Relaxed point defects in Ga4SbAs3 (P-43m)

Each is one defect in a periodic cell, named by the atoms that it adds and removes. Nearby atoms may have rearranged, and its site needn't be the most stable one. Unless it was free, the lattice is the bulk crystal's, which may come from another functional.

One interstitial Ga atom (As36Ga49Sb12, charge +1), relaxed in r2SCAN+rVV10:
97
Lattice="5.7645 11.5289 5.7645 5.7645 5.7645 -11.5289 -5.7645 11.5289 -5.7645" pbc="T T T"
Ga 1.362 18.887 -15.715
As 2.884 11.544 -14.403
As 0.001 14.429 -14.401
As 2.891 17.309 -14.392
Ga 4.28 13.003 -12.996
Ga 1.492 15.812 -13.01
Ga 4.245 24.536 -12.999
As 2.873 8.672 -11.529
Sb -0.009 11.546 -11.529
Sb 5.781 11.521 -11.509
As 2.907 14.42 -11.536
Sb 0.017 17.325 -11.533
As 2.889 20.197 -11.52
Ga 1.518 13.027 -10.075
Ga -1.485 15.839 -10.077
Ga 4.245 10.076 -10.043
Ga 7.256 13.036 -10.033
Ga 4.287 15.822 -10.044
Ga 1.501 18.807 -10.032
Ga 4.278 21.595 -10.033
Ga 7.248 24.566 -10.021
As 0.007 8.66 -8.652
As -2.876 11.546 -8.661
As 0.091 14.495 -8.73
As 2.911 17.322 -8.651
As 2.867 5.781 -8.64
As 5.68 8.726 -8.563
As 8.633 11.529 -8.636
As 2.889 11.56 -8.647
As 5.767 14.423 -8.646
As 0.008 20.187 -8.643
As 5.77 20.197 -8.645
As 2.888 23.073 -8.634
Ga 1.525 10.032 -7.279
Ga -1.358 13.13 -7.341
Ga 1.536 15.843 -7.263
Ga 7.253 15.824 -7.261
Ga 4.291 18.807 -7.253
Ga 1.492 21.587 -7.255
Ga 7.245 21.596 -7.256
Ga 4.276 24.573 -7.254
Ga 4.241 7.257 -7.23
Ga 7.25 10.073 -7.219
Ga 4.283 13.041 -7.248
As 2.885 2.902 -5.767
Sb -0.003 5.785 -5.759
As -2.88 8.645 -5.765
Ga -2.882 11.535 -5.766
Sb 0.082 11.543 -5.762
As -2.88 14.438 -5.76
As 2.899 14.436 -5.759
As 8.632 14.42 -5.76
Sb 0.004 17.282 -5.78
Sb 5.778 17.309 -5.765
Sb 11.45 17.308 -5.763
As 2.884 20.184 -5.769
As 2.883 8.653 -5.742
Sb 5.762 11.556 -5.74
Ga 1.517 7.24 -4.273
Ga 4.281 10.053 -4.267
Ga 7.255 13.038 -4.255
Ga -1.483 15.829 -4.259
Ga 4.294 15.825 -4.273
Ga 1.503 18.765 -4.305
Ga 7.252 18.805 -4.282
Ga 4.278 21.573 -4.287
Ga -1.355 9.964 -4.186
Ga 1.525 13.067 -4.245
Ga 10.002 15.8 -4.248
As -0.073 20.103 -2.953
As -0.002 2.915 -2.891
As 2.912 5.763 -2.882
As 2.9 11.542 -2.868
As 0.011 14.437 -2.87
As 5.771 14.428 -2.87
As 2.891 17.301 -2.883
As 0.079 8.583 -2.807
Ga 1.356 21.498 -1.584
Ga 1.492 4.298 -1.505
Ga 4.287 7.271 -1.49
Ga 1.522 10.063 -1.47
Ga 4.287 13.041 -1.479
Ga -1.476 13.056 -1.478
Ga 1.499 15.831 -1.483
Ga 7.247 15.827 -1.484
Ga 4.286 18.796 -1.507
As 2.891 8.65 0.006
Sb 0.01 11.54 -0.005
Sb 5.778 11.542 0.011
As 2.885 14.426 0.003
Sb 0.01 17.311 0.009
Ga 4.256 10.069 1.474
Ga 1.486 13.046 1.486
Ga 7.25 13.059 1.485
Ga 4.265 15.833 1.484
As 2.877 11.547 2.878
Ga 4.249 13.075 4.245
